Relaxed surfaces of FeBeIr2 (Fm-3m)

Miller indices refer to the conventional cell with roughly a = 5.7 Å. A slab's termination, or an adsorbate's site, needn't be the most stable one. Unless it was free, the lattice is the bulk crystal's, which may come from another functional.

A (110) slab (5 Be, 5 Fe and 10 Ir atoms, net moment 21 μB), relaxed in r2SCAN:
20
Lattice="4.1104 0 0 0 5.813 0 0 0 22.5409" pbc="T T F"
Fe 0 0 7.053
Ir 2.055 1.492 7.242
Be 0 2.907 7.25
Ir 2.055 4.322 7.242
Be 2.055 0 9.163
Ir 0 1.428 9.212
Fe 2.055 2.907 9.239
Ir 0 4.385 9.212
Fe 0 0 11.27
Ir 2.055 1.443 11.27
Be 0 2.907 11.27
Ir 2.055 4.37 11.27
Ir 0 1.428 13.329
Fe 2.055 2.907 13.302
Ir 0 4.385 13.329
Be 2.055 0 13.378
Ir 2.055 1.492 15.298
Be 0 2.907 15.291
Ir 2.055 4.322 15.298
Fe 0 0 15.488

A (111) slab (8 Be, 8 Fe and 16 Ir atoms, net moment 32 μB), relaxed in r2SCAN:
32
Lattice="4.1104 0 0 0 7.1195 0 0 0 27.7446" pbc="T T F"
Be 0 2.368 7.546
Ir 2.055 1.226 8.165
Ir 0 4.696 8.194
Fe 0 0.014 8.737
Fe 2.055 3.55 8.741
Ir 2.055 5.935 9.647
Ir 0 2.384 9.793
Be 2.055 1.175 10.528
Be 0 4.765 10.556
Ir 0 0.001 11.321
Ir 2.055 3.554 11.338
Fe 0 2.375 12.247
Fe 2.055 5.928 12.163
Ir 2.055 1.175 13.008
Ir 0 4.755 13.036
Be 2.055 3.567 13.871
Be 0 7.112 13.874
Ir 0 2.384 14.736
Ir 2.055 5.924 14.709
Fe 2.055 1.185 15.497
Fe 0 4.751 15.582
Ir 0 0.005 16.407
Ir 2.055 3.558 16.423
Be 0 2.385 17.216
Be 2.055 5.914 17.188
Ir 2.055 1.176 17.952
Ir 0 4.744 18.097
Fe 0 0.009 19.004
Fe 2.055 3.546 19.007
Ir 0 2.333 19.579
Ir 2.055 5.984 19.551
Be 2.055 1.192 20.199

A (100) slab (4 Be, 4 Fe and 8 Ir atoms, net moment 17 μB), relaxed in r2SCAN with the first 8 atoms held:
16
Lattice="4.1104 0 0 0 4.1104 0 0 0 24.4928" pbc="T T F"
Be 0 0 10.067
Fe 2.055 2.055 10.067
Ir 2.055 0 11.52
Ir 0 2.055 11.52
Fe 0 0 12.973
Be 2.055 2.055 12.973
Ir 2.055 0 14.426
Ir 0 2.055 14.426
Fe 0 0 7.126
Be 2.055 2.055 7.482
Ir 2.055 0 8.534
Ir 0 2.055 8.534
Fe 2.055 2.055 15.914
Be 0 0 15.959
Ir 2.055 0 17.216
Ir 0 2.055 17.216

A (331) slab (16 Be, 16 Fe and 32 Ir atoms, net moment 64.5 μB), relaxed in r2SCAN:
64
Lattice="8.2209 0 0 2.0552 8.9585 0 0 0 24.9888" pbc="T T F"
Be 4.114 2.648 7.507
Ir 2.125 1.248 7.747
Ir 6.099 1.253 7.743
Fe 6.162 8.788 7.738
Fe 2.062 8.792 7.752
Ir 4.116 7.409 8.271
Ir 8.22 7.452 8.283
Be 2.053 6.116 8.569
Be 6.168 6.109 8.63
Ir 4.112 4.749 8.812
Ir 8.217 4.782 8.912
Fe 2.062 3.378 8.969
Fe 6.156 3.371 9.011
Ir 8.223 1.9 9.367
Ir 4.108 1.862 9.584
Be 2.059 0.431 9.861
Be 6.161 0.451 9.868
Ir 2.056 8.024 10.167
Ir 6.164 8.021 10.191
Fe 4.114 6.581 10.543
Fe 8.217 6.591 10.555
Ir 2.058 5.174 10.834
Ir 6.164 5.161 10.889
Be 8.217 3.73 11.131
Be 4.113 3.764 11.12
Ir 2.055 2.387 11.432
Ir 6.162 2.393 11.462
Fe 8.221 1.005 11.75
Fe 4.106 0.967 11.867
Ir 4.1 8.518 12.145
Ir 8.228 8.526 12.144
Be 2.056 7.064 12.49
Be 6.165 7.081 12.499
Ir 4.121 5.627 12.844
Ir 8.214 5.619 12.845
Fe 2.059 4.219 13.122
Fe 6.165 4.182 13.239
Ir 8.225 2.793 13.527
Ir 4.111 2.8 13.556
Be 2.053 1.423 13.869
Be 6.17 1.456 13.858
Ir 8.222 0.025 14.1
Ir 4.108 0.012 14.154
Fe 4.107 7.564 14.446
Fe 8.224 7.554 14.434
Ir 2.057 6.124 14.797
Ir 6.165 6.121 14.822
Be 8.226 4.736 15.12
Be 4.107 4.756 15.128
Ir 2.058 3.325 15.405
Ir 6.164 3.287 15.622
Fe 4.104 1.809 16.02
Fe 8.23 1.816 15.978
Ir 6.169 0.405 16.077
Ir 2.054 0.438 16.176
Be 2.053 8.036 16.359
Be 6.167 8.029 16.42
Ir 4.105 6.736 16.718
Ir 8.221 6.693 16.706
Ir 4.041 3.938 17.241
Ir 8.287 3.933 17.246
Fe 6.159 5.352 17.237
Fe 2.059 5.357 17.251
Be 2.051 2.538 17.482

A (311) slab (12 Be, 12 Fe and 24 Ir atoms, net moment 51.9 μB), relaxed in r2SCAN:
48
Lattice="7.1195 0 0 2.3732 7.8709 0 0 0 24.8362" pbc="T T F"
Fe 2.445 7.847 7.219
Ir 4.854 0.695 7.846
Ir 6.37 4.507 7.928
Be 2.385 1.43 8.272
Be 3.511 5.38 8.326
Ir 7.161 2.134 8.47
Ir 8.334 6.072 8.48
Fe 4.627 2.914 8.794
Fe 5.84 6.814 8.765
Ir 2.304 3.602 9.268
Ir 3.563 7.507 9.357
Be 5.957 0.354 9.82
Be 7.13 4.286 9.99
Ir 4.754 5.015 10.241
Ir 3.547 1.07 10.252
Fe 1.171 1.805 10.65
Fe 2.363 5.714 10.668
Ir 5.892 2.496 11.094
Ir 7.096 6.468 11.088
Be 3.537 3.233 11.477
Be 4.749 7.147 11.581
Ir 7.114 0.01 11.984
Ir 1.191 3.926 12.003
Fe 4.737 0.719 12.432
Fe 5.942 4.648 12.404
Ir 2.369 1.44 12.833
Ir 3.565 5.357 12.852
Be 8.303 6.091 13.255
Be 7.143 2.133 13.359
Ir 4.787 2.87 13.742
Ir 5.956 6.77 13.748
Fe 2.389 3.561 14.186
Fe 3.57 7.523 14.168
Ir 5.925 0.352 14.595
Ir 7.133 4.297 14.584
Be 3.549 1.081 14.846
Be 4.722 5.013 15.016
Ir 2.37 5.73 15.479
Ir 1.256 1.764 15.568
Fe 6.052 2.452 16.042
Fe 7.213 6.424 16.071
Ir 3.519 3.232 16.366
Ir 4.718 7.166 16.356
Be 2.422 7.857 16.51
Be 8.294 3.937 16.564
Ir 4.31 0.859 16.908
Ir 5.825 4.672 16.99
Fe 3.488 5.39 17.617

A (210) slab (16 Be, 16 Fe and 32 Ir atoms, net moment 66.7 μB), relaxed in r2SCAN:
64
Lattice="5.813 0 0 0 12.9983 0 0 0 24.7187" pbc="T T F"
Fe 0 12.956 7.147
Be 2.907 12.746 7.507
Ir 1.444 4.612 8.023
Ir 4.369 4.612 8.023
Ir 1.406 11.055 7.957
Ir 4.407 11.055 7.957
Fe 2.907 2.632 8.319
Fe 0 8.967 8.362
Be 2.907 9.138 8.519
Be 0 2.692 8.573
Ir 1.439 0.724 9.035
Ir 4.374 0.724 9.035
Ir 1.542 7.104 9.065
Ir 4.271 7.104 9.065
Be 2.907 5.16 9.837
Be 0 11.726 9.777
Fe 2.907 11.718 9.796
Fe 0 5.254 9.861
Ir 1.476 3.23 10.413
Ir 4.337 3.23 10.413
Ir 1.431 9.719 10.394
Ir 4.382 9.719 10.394
Be 0 7.748 10.893
Fe 0 1.292 11.041
Be 2.907 1.284 11.036
Fe 2.907 7.79 11.005
Ir 1.454 12.353 11.731
Ir 4.359 12.353 11.731
Ir 1.467 5.857 11.778
Ir 4.346 5.857 11.778
Fe 0 10.401 12.343
Be 2.907 10.39 12.341
Be 0 3.908 12.377
Fe 2.907 3.898 12.376
Ir 1.439 8.441 12.941
Ir 4.374 8.441 12.941
Ir 1.452 1.945 12.987
Ir 4.361 1.945 12.987
Be 0 0.015 13.682
Fe 2.907 0.008 13.677
Fe 0 6.508 13.713
Be 2.907 6.55 13.825
Ir 1.475 4.579 14.324
Ir 4.338 4.579 14.324
Ir 1.431 11.068 14.306
Ir 4.382 11.068 14.306
Fe 0 2.58 14.923
Be 2.907 2.573 14.942
Fe 2.907 9.044 14.857
Be 0 9.138 14.882
Ir 1.467 0.576 15.683
Ir 4.346 0.576 15.683
Ir 1.364 7.195 15.654
Ir 4.449 7.195 15.654
Be 2.907 11.606 16.146
Be 0 5.16 16.2
Fe 2.907 5.331 16.356
Fe 0 11.666 16.399
Ir 1.462 9.687 16.696
Ir 4.351 9.687 16.696
Ir 1.5 3.243 16.761
Ir 4.313 3.243 16.761
Be 0 1.552 17.212
Fe 2.907 1.342 17.572

A (211) slab (9 Be, 9 Fe and 18 Ir atoms, net moment 37.7 μB), relaxed in r2SCAN:
36
Lattice="4.1104 0 0 0 10.0685 0 0 0 23.8126" pbc="T T F"
Fe 2.055 3.499 7.108
Ir 2.055 6.028 7.311
Ir 2.055 0.935 7.45
Be 2.055 8.51 7.409
Ir 0 2.553 8.245
Fe 0 9.951 8.206
Be 0 4.985 8.334
Ir 0 7.472 8.273
Ir 2.055 4.195 9.5
Be 2.055 1.695 9.581
Fe 2.055 6.726 9.602
Ir 2.055 9.216 9.592
Ir 0 0.799 10.68
Fe 0 3.329 10.656
Be 0 8.359 10.704
Ir 0 5.857 10.76
Fe 2.055 0 11.906
Ir 2.055 2.516 11.86
Be 2.055 5.034 11.906
Ir 2.055 7.553 11.953
Be 0 1.71 13.109
Ir 0 4.212 13.053
Ir 0 9.269 13.133
Fe 0 6.739 13.157
Ir 2.055 0.853 14.221
Fe 2.055 3.342 14.21
Be 2.055 8.373 14.231
Ir 2.055 5.873 14.313
Ir 0 2.596 15.54
Be 0 5.084 15.479
Fe 0 0.118 15.607
Ir 0 7.516 15.568
Be 2.055 1.559 16.404
Ir 2.055 9.134 16.363
Ir 2.055 4.04 16.501
Fe 2.055 6.569 16.705
